Relaxed structures from a DFT study of F on O's site in amorphous In-Ga-Zn oxide (In:Ga:Zn = 2:1:1)

They can include metastable forms and reference structures, such as a clean host or a free molecule. Learned potentials proposed many of the starting structures, and made any amorphous part.

A periodic cell (FGa18In36O98Zn18, charge +1), relaxed in r2SCAN:
171
Lattice="12.9428 0 0 0 12.9428 0 0 0 12.9428" pbc="T T T"
O 8.735 11.62 0.009
O 1.801 2.635 0.228
O 9.191 3.997 0.171
O 6.99 8.88 0.161
In 12.355 9.326 0.51
O 2.411 12.529 0.473
O 10.06 0.971 0.612
O 10.008 8.704 0.703
Zn 5.491 10.083 0.736
In 3.622 1.33 0.834
O 12.217 2.946 0.891
In 1.452 6.43 0.867
Zn 6.995 7.124 0.862
Zn 8.491 9.923 0.909
In 4.939 4.909 1.124
O 3.659 9.503 1.258
O 11.207 11.279 1.275
O 6.051 11.776 1.402
Zn 2.615 11.17 1.807
Ga 0.834 2.697 1.943
Ga 8.72 4.558 1.908
O 12.449 7.698 1.916
Zn 9.375 12.361 1.898
In 7.06 2.049 2.027
O 0.815 10.3 2.036
O 10.752 5.194 2.11
O 5.473 6.837 2.072
In 10.771 2.095 2.166
O 6.736 4.197 2.224
F 1.007 4.654 2.178
O 8.306 6.389 2.197
In 10.306 7.267 2.236
O 5.048 1.741 2.406
Ga 12.392 11.556 2.632
O 3.62 4.69 2.725
O 2.361 2.01 2.753
O 8.983 2.938 2.813
O 2.238 7.042 2.776
O 8.422 10.634 2.792
O 7.811 0.307 2.92
In 4.136 8.186 2.984
O 0.353 0.103 3.15
Ga 6.743 11.586 3.082
In 0.889 8.633 3.265
O 10.568 0.362 3.397
Zn 12.018 4.657 3.447
O 5.47 9.829 3.435
O 3.107 12.099 3.433
O 12.42 2.747 3.454
Ga 2.138 5.35 3.704
In 6.492 5.839 3.68
In 4.229 3.047 3.83
Ga 2.048 0.556 3.868
O 11.687 10.521 3.968
O 10.043 7.864 4.241
O 0.37 5.552 4.513
In 9.606 10.107 4.461
In 8.867 0.921 4.646
O 2.797 9.207 4.55
O 5.061 7.161 4.698
In 12.141 0.959 4.817
In 4.155 10.959 4.841
O 6.073 12.074 4.775
Zn 6.18 8.737 4.941
O 5.505 4.413 5.036
O 2.759 4.359 5.122
O 0.217 8.552 5.132
O 7.936 5.564 5.233
O 7.291 2.231 5.265
O 1.276 1.336 5.429
O 4.061 1.72 5.425
Zn 5.829 0.941 5.505
Zn 11.428 7.739 5.517
O 7.935 9.191 5.475
O 8.87 11.913 5.609
Zn 8.652 7.339 5.677
Ga 12.521 10.344 5.726
O 10.437 1.724 5.784
Ga 7.107 3.965 5.911
O 12.575 12.175 6.092
In 4.185 5.767 6.204
Ga 2.115 8.625 6.239
O 10.842 9.745 6.317
Ga 0.627 5.697 6.359
O 2.197 6.748 6.362
O 5.391 9.912 6.36
O 3.057 11.908 6.374
In 2.491 2.777 6.508
In 7.174 11.009 6.658
Zn 1.339 12.709 6.751
O 12.097 6.691 6.955
Zn 10.228 11.455 7.037
O 0.845 9.763 7.116
O 5.942 12.887 7.374
O 0.896 4.222 7.492
O 5.363 6.934 7.515
Ga 9.989 1.665 7.56
O 8.866 7.538 7.63
O 3.684 4.203 7.663
O 6.878 4.335 7.731
Ga 4.074 12.744 7.656
Ga 5.035 8.769 7.826
O 3.222 8.927 7.778
O 2.683 1.144 7.944
O 8.192 1.782 8.043
Zn 12.673 8.268 7.985
O 8.697 10.75 8.198
O 10.442 12.941 8.169
O 10.44 3.28 8.251
In 7.231 6.426 8.36
Zn 5.228 3.636 8.671
Ga 6.83 0.847 8.825
Zn 2.264 4.871 8.833
Zn 10.546 6.494 8.822
Ga 9.154 9.047 8.756
O 6.475 9.209 8.826
O 0.005 1.669 8.908
Zn 8.555 3.614 8.884
In 2.117 10.298 8.95
O 10.966 8.569 8.97
O 3.904 11.532 8.986
In 12.229 3.728 9.152
O 0.403 11.517 9.275
O 5.431 1.859 9.422
O 8.951 5.5 9.383
Ga 1.758 1.495 9.512
O 12.201 5.775 9.56
O 0.844 8.585 9.603
In 11.878 0.052 9.674
Zn 9.064 12.144 9.761
O 1.536 3.196 10.327
O 6.664 6.743 10.327
In 12.224 9.9 10.278
O 7.303 12.741 10.254
O 2.413 5.896 10.384
O 4.679 4.234 10.5
O 10.669 11.239 10.494
O 8.725 8.81 10.61
O 7.759 3.325 10.74
O 2.341 0.425 10.828
O 10.063 0.748 10.774
In 0.509 6.87 10.845
In 6.543 9.004 10.895
In 4.15 12.124 10.931
In 4.728 6.234 11.082
O 11.372 3.388 11.189
O 4.526 8.25 11.187
O 2.532 10.727 11.158
In 5.841 2.522 11.446
In 8.039 5.356 11.362
O 11.748 8.291 11.635
O 12.703 0.368 11.736
O 5.636 10.807 11.739
In 2.809 4.059 11.772
Ga 9.929 8.099 11.822
In 9.216 2.194 11.949
Ga 1.308 12.137 11.909
In 0.082 2.381 11.958
O 12.933 10.797 12.117
O 4.959 0.628 12.151
O 9.726 6.326 12.158
In 3.015 9.063 12.235
In 10.795 12.272 12.374
In 6.881 12.488 12.447
O 0.197 5.465 12.478
O 6.335 5.657 12.638
O 1.277 8.1 12.611
In 11.167 4.835 12.78
O 7.311 1.652 12.898
O 4.445 3.167 12.934
O 3.311 5.79 12.929

A periodic cell (FGa18In36O98Zn18, charge +1), relaxed in HSE06:
171
Lattice="12.9428 0 0 0 12.9428 0 0 0 12.9428" pbc="T T T"
O 8.722 11.634 0.019
O 1.8 2.642 0.195
O 9.22 3.98 0.169
O 6.982 8.883 0.175
In 12.354 9.319 0.514
O 2.426 12.529 0.46
O 10.048 0.973 0.625
O 9.977 8.68 0.715
Zn 5.487 10.088 0.748
In 3.626 1.334 0.819
In 1.489 6.41 0.843
O 12.219 2.921 0.875
Zn 6.986 7.122 0.871
Zn 8.488 9.933 0.917
In 4.947 4.891 1.12
O 3.654 9.498 1.26
O 11.209 11.273 1.261
O 6.061 11.78 1.407
Zn 2.606 11.172 1.804
Ga 0.832 2.699 1.914
Ga 8.734 4.564 1.894
O 12.425 7.737 1.937
Zn 9.365 12.378 1.907
In 7.06 2.058 2.025
O 10.76 5.207 2.103
O 5.464 6.82 2.077
O 0.808 10.297 2.053
In 10.767 2.106 2.159
O 6.739 4.196 2.214
F 1.014 4.648 2.164
O 8.311 6.381 2.195
In 10.305 7.268 2.251
O 5.047 1.765 2.388
Ga 12.379 11.542 2.63
O 2.353 1.998 2.709
O 3.619 4.673 2.713
O 8.985 2.95 2.796
O 2.242 7.035 2.753
O 8.425 10.659 2.805
O 7.803 0.335 2.939
In 4.145 8.181 2.987
O 0.33 0.097 3.135
Ga 6.754 11.611 3.084
In 0.91 8.62 3.247
O 10.555 0.394 3.399
O 12.415 2.744 3.435
Zn 12.025 4.653 3.443
O 5.456 9.826 3.435
O 3.088 12.096 3.438
Ga 2.144 5.346 3.693
In 6.493 5.829 3.671
Ga 2.023 0.558 3.823
In 4.237 3.051 3.823
O 11.648 10.562 3.983
O 10.047 7.87 4.247
O 0.385 5.551 4.503
O 2.816 9.198 4.55
In 9.601 10.113 4.471
In 8.875 0.927 4.657
O 5.077 7.154 4.686
In 12.143 0.961 4.803
In 4.16 10.959 4.824
O 6.067 12.074 4.771
Zn 6.169 8.75 4.944
O 5.511 4.417 5.023
O 2.773 4.374 5.114
O 0.23 8.607 5.102
O 7.929 5.571 5.219
O 7.312 2.233 5.287
O 1.292 1.363 5.386
O 4.087 1.759 5.426
Zn 5.838 0.947 5.517
Zn 11.462 7.765 5.494
O 7.934 9.201 5.462
O 8.858 11.919 5.618
Zn 8.655 7.346 5.683
Ga 12.521 10.369 5.725
O 10.451 1.692 5.8
Ga 7.109 3.975 5.902
O 12.624 12.193 6.064
In 4.191 5.775 6.193
Ga 2.119 8.637 6.238
O 2.21 6.762 6.344
O 10.854 9.762 6.323
Ga 0.646 5.704 6.35
O 5.4 9.919 6.372
O 3.094 11.916 6.354
In 2.51 2.79 6.491
In 7.174 11.011 6.643
Zn 1.387 12.741 6.689
O 12.129 6.71 6.927
O 0.842 9.757 7.118
Zn 10.196 11.443 7.06
O 5.941 12.887 7.387
O 0.905 4.223 7.478
O 5.363 6.942 7.498
Ga 10.002 1.651 7.574
O 8.815 7.549 7.639
O 3.691 4.213 7.65
O 6.883 4.34 7.72
Ga 4.077 12.732 7.662
Ga 5.029 8.771 7.832
O 3.217 8.943 7.783
O 2.678 1.145 7.923
Zn 12.647 8.28 7.99
O 8.209 1.767 8.064
O 8.668 10.738 8.205
O 10.455 12.929 8.19
O 10.45 3.269 8.252
In 7.212 6.421 8.364
Zn 5.231 3.645 8.667
Ga 6.834 0.846 8.832
Zn 2.268 4.847 8.84
Ga 9.119 9.037 8.776
Zn 8.56 3.607 8.884
Zn 10.535 6.497 8.875
O 6.439 9.196 8.868
O 12.94 1.666 8.956
O 10.935 8.56 8.986
In 2.091 10.286 8.961
O 3.863 11.545 8.998
In 12.229 3.728 9.146
O 0.379 11.483 9.311
O 5.449 1.872 9.423
O 8.935 5.498 9.378
Ga 1.765 1.484 9.501
O 12.211 5.77 9.549
O 0.817 8.579 9.615
In 11.884 0.037 9.695
Zn 9.072 12.151 9.778
O 1.58 3.183 10.305
O 6.65 6.721 10.324
In 12.207 9.889 10.305
O 7.312 12.754 10.265
O 2.404 5.885 10.393
O 4.683 4.239 10.502
O 10.67 11.245 10.527
O 8.704 8.798 10.63
O 2.324 0.4 10.813
O 10.073 0.761 10.8
O 7.76 3.325 10.759
In 0.512 6.86 10.841
In 6.526 8.997 10.918
In 4.133 12.109 10.941
In 4.735 6.222 11.101
O 11.429 3.406 11.177
O 2.539 10.706 11.163
In 8.029 5.355 11.348
O 4.534 8.224 11.252
In 5.841 2.513 11.439
O 11.731 8.295 11.655
O 5.629 10.811 11.743
O 12.699 0.352 11.753
In 2.827 4.041 11.753
Ga 9.915 8.088 11.839
In 0.088 2.361 11.942
Ga 1.304 12.122 11.909
In 9.186 2.178 11.969
O 4.953 0.622 12.134
O 9.723 6.305 12.124
O 0.013 10.77 12.129
In 3.01 9.059 12.246
In 10.779 12.285 12.389
In 6.868 12.482 12.447
O 0.177 5.5 12.492
O 6.342 5.652 12.641
O 1.289 8.082 12.616
In 11.17 4.83 12.762
O 7.295 1.645 12.904
O 4.453 3.158 12.919
O 3.323 5.753 12.923

A periodic cell (FGa18In36O98Zn18, charge -1), relaxed in r2SCAN:
171
Lattice="12.9428 0 0 0 12.9428 0 0 0 12.9428" pbc="T T T"
O 7.025 8.921 0.08
O 5.133 3.024 0.267
In 12.501 9.355 0.44
O 2.422 12.572 0.434
O 9.859 8.624 0.61
Zn 5.569 10.187 0.571
O 10.126 0.918 0.651
In 3.687 1.337 0.739
O 9.629 3.669 0.679
Zn 7.27 7.18 0.861
Zn 8.523 9.981 0.869
In 5.158 4.961 0.987
In 1.682 6.229 1.022
O 3.78 9.719 1.13
O 11.344 11.164 1.1
O 12.546 2.442 1.159
O 6.125 11.87 1.299
In 6.638 2.035 1.735
Zn 2.687 11.307 1.842
Zn 9.245 12.533 1.875
O 11.311 5.354 1.957
O 5.748 6.915 2.018
O 12.348 8.023 2.011
O 0.929 10.383 1.983
In 10.723 2.21 2.147
Ga 8.791 4.517 2.147
O 8.562 6.333 2.078
In 10.399 7.309 2.194
O 6.978 4.073 2.283
O 4.807 1.641 2.543
O 2.476 7.486 2.454
Ga 12.445 11.543 2.514
Ga 0.66 2.077 2.608
F 1.244 3.992 2.55
O 8.436 10.804 2.731
O 7.695 0.56 2.842
O 4.215 4.89 2.793
In 4.311 8.245 2.769
Ga 12.939 5.436 2.913
Ga 6.701 11.678 3.023
O 0.24 0.154 3.073
O 2.336 1.753 3.13
In 1.037 8.706 3.233
O 10.388 0.438 3.411
O 5.494 9.87 3.425
O 9.538 3.423 3.47
O 3.101 12.029 3.549
In 6.114 5.636 3.692
O 12.242 2.571 3.796
In 3.745 3.2 3.762
O 11.678 10.554 3.873
O 10.03 7.827 4.221
In 9.603 10.126 4.394
Ga 2.528 0.499 4.571
In 8.775 1.083 4.629
O 4.947 7.201 4.637
O 12.288 5.281 4.721
O 2.728 9.231 4.686
O 6.041 12.125 4.716
In 12.064 0.71 4.835
Zn 10.996 3.713 4.765
Zn 6.139 8.685 4.93
In 4.133 10.857 4.884
O 0.137 8.397 5.034
O 5.252 4.312 5.209
O 2.282 4.423 5.229
O 7.687 5.595 5.206
Zn 5.711 1.019 5.306
O 7.189 2.282 5.308
Zn 11.496 7.261 5.308
O 7.88 9.28 5.333
O 3.872 1.704 5.351
Zn 8.589 7.369 5.509
Ga 12.39 10.159 5.635
O 8.84 12.061 5.586
O 1.144 1.163 5.752
O 10.45 1.966 5.792
Ga 6.932 3.992 5.96
Ga 0.646 5.422 6.138
In 3.959 5.806 6.068
O 12.314 12.012 6.106
O 10.687 9.758 6.241
O 2.958 12.149 6.236
Ga 2.016 8.582 6.263
O 5.397 9.943 6.353
In 2.323 2.832 6.625
O 1.998 6.712 6.611
In 7.182 11.078 6.561
Zn 10.263 11.526 6.94
O 12.06 6.555 7.013
O 0.719 9.703 7.06
Zn 0.974 12.554 7.095
O 5.895 0.052 7.276
O 5.244 6.965 7.398
O 8.73 7.613 7.446
Ga 10.057 1.747 7.59
O 0.809 4.209 7.581
Ga 4.014 12.876 7.579
O 3.617 4.345 7.668
O 6.824 4.351 7.782
Ga 4.995 8.782 7.79
O 3.176 8.957 7.756
Zn 12.67 8.16 7.894
O 8.252 1.875 7.992
O 10.464 0.055 8.14
O 2.97 1.429 8.096
O 8.71 10.752 8.139
In 7.157 6.462 8.154
O 10.537 3.306 8.384
Zn 2.189 5.329 8.55
Ga 9.151 9.01 8.62
Ga 6.861 0.907 8.681
O 0.068 1.595 8.743
Zn 5.083 3.7 8.678
Zn 10.681 6.378 8.666
O 6.433 9.213 8.788
O 3.899 11.575 8.842
Zn 8.577 3.667 8.861
O 10.952 8.516 8.881
O 0.617 11.773 8.9
In 2.129 10.289 8.968
O 8.969 5.589 9.179
In 12.357 3.677 9.305
O 5.594 1.994 9.398
Ga 1.774 1.486 9.495
O 0.814 8.589 9.563
Zn 9.123 12.169 9.639
In 11.933 0.076 9.66
O 12.194 5.725 9.736
O 6.592 6.721 10.136
O 7.351 12.764 10.081
In 12.145 9.774 10.207
O 1.343 3.132 10.343
O 2.445 5.988 10.28
O 10.781 11.266 10.387
O 8.747 8.685 10.514
O 4.65 4.206 10.611
O 2.39 0.382 10.767
O 10.108 0.723 10.768
O 7.976 3.428 10.808
In 6.572 8.991 10.836
In 4.231 12.137 10.791
In 0.539 6.866 10.923
In 4.743 6.264 11.048
In 8.053 5.51 11.127
O 2.651 10.705 11.084
O 4.547 8.275 11.214
In 6.007 2.543 11.387
O 11.472 3.245 11.422
In 2.683 4.193 11.574
O 11.748 8.238 11.645
O 5.749 10.858 11.586
O 12.774 0.32 11.692
Ga 9.921 8.001 11.794
O 0.166 10.684 11.897
Ga 1.397 12.112 11.865
O 5.026 0.637 12.032
In 9.415 2.245 11.986
O 9.785 6.174 12.071
In 0.311 2.294 12.195
In 2.991 9.053 12.267
In 10.818 12.277 12.346
In 6.981 12.503 12.266
O 0.457 5.268 12.45
O 6.516 5.784 12.553
O 1.327 7.954 12.645
O 7.481 1.584 12.767
In 11.315 4.858 12.8
O 2.248 2.673 12.932
O 3.468 5.723 12.852
O 8.79 11.627 12.856

A periodic cell (FGa18In36O98Zn18, charge -1), relaxed in HSE06:
171
Lattice="12.9428 0 0 0 12.9428 0 0 0 12.9428" pbc="T T T"
O 7.013 8.925 0.091
O 5.145 3.034 0.235
In 12.54 9.361 0.429
O 2.436 12.573 0.424
O 9.803 8.592 0.623
Zn 5.572 10.211 0.571
O 10.118 0.925 0.661
In 3.693 1.344 0.675
O 9.649 3.667 0.674
Zn 7.273 7.177 0.87
Zn 8.516 9.993 0.874
In 5.157 4.952 0.981
In 1.673 6.247 1.015
O 3.79 9.739 1.121
O 11.376 11.153 1.06
O 12.559 2.386 1.167
O 6.149 11.88 1.302
In 6.619 2.037 1.723
O 11.331 5.369 1.937
Zn 2.688 11.324 1.854
Zn 9.211 12.561 1.881
O 5.75 6.895 2.024
O 12.331 8.073 2.01
O 0.934 10.384 1.998
In 10.734 2.208 2.147
Ga 8.796 4.509 2.136
O 8.585 6.318 2.062
In 10.41 7.304 2.19
O 6.987 4.057 2.274
O 2.504 7.542 2.404
O 4.772 1.65 2.476
Ga 12.434 11.523 2.506
Ga 0.657 2.036 2.627
F 1.225 3.938 2.585
O 8.433 10.822 2.744
O 4.237 4.849 2.787
In 4.335 8.243 2.757
O 7.673 0.588 2.859
Ga 0.034 5.43 2.875
Ga 6.706 11.705 3.031
O 0.212 0.132 3.075
O 2.323 1.736 3.177
In 1.054 8.697 3.221
O 10.366 0.458 3.412
O 5.474 9.864 3.437
O 9.563 3.434 3.454
O 3.099 12.023 3.571
In 3.732 3.178 3.749
In 6.099 5.616 3.688
O 12.236 2.539 3.802
O 11.639 10.573 3.869
O 10.032 7.815 4.215
In 9.594 10.115 4.391
Ga 2.547 0.493 4.602
In 8.776 1.092 4.637
O 4.943 7.184 4.625
Zn 11.02 3.711 4.747
O 12.325 5.285 4.695
O 2.726 9.234 4.706
O 6.041 12.121 4.723
In 12.052 0.694 4.83
Zn 6.114 8.684 4.941
In 4.13 10.849 4.89
O 0.131 8.421 5.002
O 5.253 4.314 5.21
O 2.296 4.421 5.24
O 7.679 5.594 5.181
O 7.205 2.286 5.33
Zn 11.527 7.245 5.269
O 7.872 9.277 5.311
Zn 5.728 1.016 5.358
O 3.887 1.713 5.352
Zn 8.59 7.368 5.508
Ga 12.374 10.159 5.618
O 8.826 12.071 5.59
O 1.15 1.159 5.766
O 10.451 1.954 5.8
Ga 6.932 4.004 5.953
Ga 0.66 5.42 6.134
In 3.961 5.801 6.062
O 12.311 12.01 6.091
O 10.676 9.768 6.229
O 2.981 12.157 6.238
Ga 2.014 8.591 6.275
O 5.403 9.949 6.368
In 7.19 11.068 6.536
In 2.331 2.833 6.622
O 2.006 6.719 6.592
Zn 10.247 11.529 6.94
O 12.063 6.554 6.993
O 0.698 9.693 7.047
Zn 0.965 12.555 7.086
O 5.888 0.066 7.294
O 5.24 6.978 7.383
O 8.676 7.625 7.448
Ga 10.069 1.744 7.599
O 0.815 4.205 7.573
Ga 4.01 12.88 7.595
O 3.622 4.35 7.661
O 6.831 4.366 7.771
Ga 4.983 8.786 7.801
O 3.165 8.976 7.772
Zn 12.634 8.174 7.882
O 8.27 1.873 8.009
O 2.964 1.437 8.1
O 8.688 10.742 8.134
O 10.475 0.052 8.154
In 7.135 6.464 8.165
O 10.554 3.298 8.395
Zn 2.195 5.323 8.544
Ga 9.12 9.002 8.631
Ga 6.869 0.915 8.688
Zn 5.091 3.721 8.683
Zn 10.685 6.37 8.678
O 0.06 1.594 8.778
O 6.401 9.191 8.828
Zn 8.59 3.67 8.865
O 10.924 8.512 8.888
O 3.885 11.586 8.853
O 0.633 11.786 8.888
In 2.114 10.293 8.987
O 8.962 5.594 9.176
In 12.367 3.673 9.314
O 5.622 2.02 9.403
Ga 1.773 1.484 9.502
O 0.781 8.597 9.561
Zn 9.136 12.176 9.636
In 11.944 0.066 9.674
O 12.209 5.72 9.722
O 6.585 6.696 10.141
O 7.368 12.777 10.084
In 12.119 9.755 10.226
O 1.343 3.129 10.345
O 2.432 5.987 10.278
O 10.797 11.273 10.399
O 8.731 8.682 10.529
O 4.637 4.218 10.612
O 2.391 0.369 10.762
O 10.124 0.728 10.79
O 7.99 3.433 10.823
In 4.229 12.123 10.795
In 0.542 6.866 10.912
In 6.559 8.987 10.86
In 8.052 5.509 11.123
In 4.755 6.254 11.079
O 2.669 10.689 11.084
O 4.556 8.253 11.261
In 6.021 2.55 11.38
O 11.488 3.247 11.437
In 2.671 4.206 11.564
O 5.759 10.87 11.583
O 12.78 0.315 11.697
O 11.73 8.248 11.665
Ga 9.906 7.999 11.81
O 0.199 10.666 11.876
Ga 1.402 12.109 11.864
O 5.031 0.636 12.006
In 9.416 2.245 11.997
O 9.787 6.167 12.043
In 0.308 2.287 12.201
In 3.001 9.055 12.281
In 6.986 12.51 12.257
O 0.441 5.292 12.426
In 10.807 12.293 12.355
O 6.519 5.779 12.556
O 1.337 7.957 12.624
O 7.476 1.583 12.768
In 11.316 4.869 12.79
O 2.248 2.672 12.902
O 3.461 5.707 12.858
O 8.787 11.641 12.864

A periodic cell (Ga18In36O99Zn18), relaxed in r2SCAN:
171
Lattice="12.9428 0 0 0 12.9428 0 0 0 12.9428" pbc="T T T"
O 2.283 2.709 0.121
O 7.098 8.93 0.179
O 5.18 3.014 0.299
O 2.509 12.55 0.445
In 12.425 9.417 0.505
O 10.312 1.027 0.642
O 9.746 3.751 0.598
In 3.836 1.256 0.743
O 10.021 8.747 0.677
Zn 5.61 10.118 0.776
Zn 7.296 7.171 0.912
Zn 8.581 10.04 0.901
O 12.721 2.561 1.045
In 5.141 4.995 0.972
In 0.848 6.364 1.243
O 3.781 9.586 1.153
O 11.366 11.36 1.215
O 6.226 11.849 1.328
O 11.687 5.683 1.427
In 6.776 2.068 1.685
Ga 1.384 2.972 1.752
Zn 2.791 11.214 1.793
Zn 9.568 12.554 1.87
Ga 8.864 4.54 2.046
O 0.967 10.42 1.964
In 10.999 2.364 2.109
O 8.655 6.353 2.076
O 5.768 6.885 2.069
In 10.527 7.256 2.15
O 12.492 8.062 2.087
O 7.1 4.049 2.31
O 1.32 4.66 2.434
O 5.009 1.471 2.522
O 2.271 7.341 2.482
Ga 12.554 11.599 2.581
O 8.583 10.887 2.735
O 7.917 0.626 2.796
O 4.377 4.758 2.837
In 4.169 8.04 2.805
O 2.422 1.989 2.874
Ga 6.941 11.896 2.99
O 0.476 0.044 3.32
In 1.12 8.822 3.31
O 10.636 0.641 3.397
O 9.802 3.605 3.368
O 5.323 9.712 3.404
O 3.192 12.08 3.453
In 6.191 5.597 3.717
In 4.12 3.012 3.776
O 12.532 2.851 3.919
O 11.722 10.534 3.853
Ga 2.186 0.529 4.046
Ga 0.811 4.258 4.136
O 10.088 7.796 4.196
In 9.67 10.076 4.386
In 8.929 1.088 4.61
O 4.941 7.114 4.672
O 2.738 9.243 4.713
O 6.183 12.076 4.673
Zn 11.026 3.791 4.85
In 4.169 10.889 4.834
In 12.226 0.895 4.86
Zn 6.122 8.683 4.862
O 2.375 4.12 5.083
O 12.457 5.287 5.07
O 0.175 8.438 5.086
O 7.754 5.567 5.23
Zn 11.575 7.293 5.247
O 7.912 9.252 5.245
O 3.993 1.576 5.289
O 7.297 2.255 5.289
O 5.318 4.281 5.282
Zn 5.818 0.943 5.389
Zn 8.62 7.363 5.52
O 8.966 12.041 5.503
Ga 12.471 10.273 5.577
O 1.309 1.139 5.652
O 10.518 2.035 5.79
Ga 7.011 3.954 5.987
In 4.006 5.804 6.119
O 12.375 12.1 6.083
Ga 2.037 8.601 6.316
O 10.833 9.753 6.296
O 5.455 9.925 6.338
O 3.05 11.906 6.372
In 2.579 2.625 6.545
O 2.024 6.703 6.5
In 7.244 11.071 6.471
Ga 0.414 5.76 6.688
Zn 10.315 11.541 6.925
Zn 1.185 12.393 6.948
O 0.767 9.819 7.045
O 11.905 6.811 7.165
O 5.962 12.927 7.284
O 5.239 6.96 7.458
O 8.676 7.667 7.456
Ga 10.075 1.78 7.587
O 3.651 4.223 7.601
Ga 4.094 12.702 7.644
O 0.798 4.315 7.736
O 6.857 4.335 7.802
Zn 12.272 8.649 7.753
Ga 5.048 8.809 7.805
O 3.209 8.94 7.794
O 8.275 1.857 8.001
O 10.513 0.09 8.098
O 3.044 1.296 8.107
O 8.708 10.819 8.071
In 7.159 6.457 8.173
O 10.537 3.373 8.315
Ga 6.901 0.86 8.707
Zn 5.146 3.671 8.696
Zn 2.334 5.01 8.736
Ga 8.921 9.075 8.685
O 0.12 1.694 8.821
Zn 10.618 6.528 8.836
O 6.534 9.174 8.812
Zn 8.593 3.673 8.874
O 0.81 11.917 8.862
O 10.77 8.599 8.992
In 2.159 10.281 9.015
O 4.015 11.465 8.973
O 8.951 5.608 9.198
In 12.333 3.706 9.298
O 5.634 1.955 9.402
Ga 1.848 1.44 9.501
O 0.734 8.672 9.531
In 12.025 0.063 9.563
Zn 9.184 12.23 9.625
O 12.058 5.729 9.949
O 7.401 12.723 10.104
O 2.479 6.063 10.244
O 6.596 6.737 10.159
In 12.096 9.758 10.307
O 10.839 11.33 10.317
O 1.506 3.146 10.382
O 4.631 4.195 10.584
O 8.677 8.819 10.61
O 10.18 0.768 10.736
O 2.454 0.399 10.843
O 7.992 3.422 10.807
In 0.595 6.932 10.856
In 6.533 9.011 10.906
In 4.229 12.063 10.918
In 4.757 6.267 11.028
In 8.019 5.503 11.136
O 4.519 8.304 11.137
O 2.591 10.651 11.184
O 11.488 3.251 11.308
In 6.011 2.547 11.384
O 12.839 0.334 11.635
In 2.609 4.38 11.719
O 11.713 8.235 11.691
O 5.761 10.831 11.717
Ga 9.871 8.101 11.847
Ga 1.424 12.099 11.901
O 5.1 0.616 12.05
In 0.308 2.302 12.025
In 9.453 2.251 11.988
O 9.686 6.288 12.048
O 0.041 10.777 11.981
In 2.981 8.909 12.314
In 10.92 12.335 12.304
In 7.056 12.464 12.278
O 0.617 5.238 12.352
In 11.324 4.997 12.461
O 6.577 5.778 12.608
O 7.544 1.568 12.739
O 1.205 7.981 12.659
O 3.598 5.85 12.799
O 8.912 11.666 12.849
